Monoclinic Sc2RhGeSi from first principles

The starting structure is a guess, made by putting other elements into another crystal's structure, and relaxing or resizing it with learned potentials.

How was it computed?
r2SCAN: meta-GGA DFT, gave the structure
HSE06: hybrid DFT, at the r2SCAN geometry
PBEsol: plane-wave DFT, relaxed for itself
MACE-MPA-0: machine-learned potential, relaxed for itself

Computing times, on virtual CPUs of a shared Intel Xeon server
Method | k-points | One run
r2SCAN | 9×9×4 | 3 min on 2 CPUs
PBEsol | 9×9×4 | 2.4 min on 2 CPUs
r2SCAN+SOC | 9×9×4 | 4.4 min on 4 CPUs
HSE06 | 9×9×4 | 6.6 min on 8 CPUs
MACE-MPA-0 | n/a | under 1 s on 1 CPU
One run is the wall time to compute the 10-atom cell from scratch, at fixed geometry with those k-points, plus any analysis of its bands, orbitals and charges, which differs between methods.

HSE06 tends to make a metal's bands too wide and its moments too large, so a GGA is often nearer to measurement. The density of states is a broadened average over interpolated bands, and can be 20% or more from the value at the Fermi level itself.

Where are the atoms?
The crystal is monoclinic (C2/m). Its primitive cell in extended XYZ format, in Å:
10
Lattice="5.0614 -2.0234 -0.0078 5.0614 2.0234 -0.0078 -4.5407 0 8.4796" pbc="T T T"
Si -0.554 0 7.884
Si 6.136 0 0.58
Sc -0.775 0 1.455
Sc 6.357 0 7.009
Sc -0.944 0 5.172
Sc 6.526 0 3.292
Ge 1.974 0 5.263
Ge 3.608 0 3.201
Rh 2.185 0 1.049
Rh 3.397 0 7.415

What does the calculation predict?
Formation energy (eV/atom): r2SCAN gives −1.072, PBEsol gives −1.055, MACE-MPA-0 gives −1.002
Volume per atom (Å³): r2SCAN gives 17.35, PBEsol gives 16.99, MACE-MPA-0 gives 17.54
Bulk modulus (GPa): PBEsol gives 126, MACE-MPA-0 gives 106
Density of states at E_F (states/eV per atom): r2SCAN gives 0.50, HSE06 gives 0.38, PBEsol gives 0.55
Shear modulus (GPa): PBEsol gives 73, MACE-MPA-0 gives 61
Debye temperature from elasticity (K): PBEsol gives 459, MACE-MPA-0 gives 421
Highest phonon at Γ (cm⁻¹): PBEsol gives 410, MACE-MPA-0 gives 383

It has no band gap in r2SCAN. It has none in HSE06 either.

What is known of its stability?
At 0 K, PBEsol finds no imaginary vibration at the zone centre.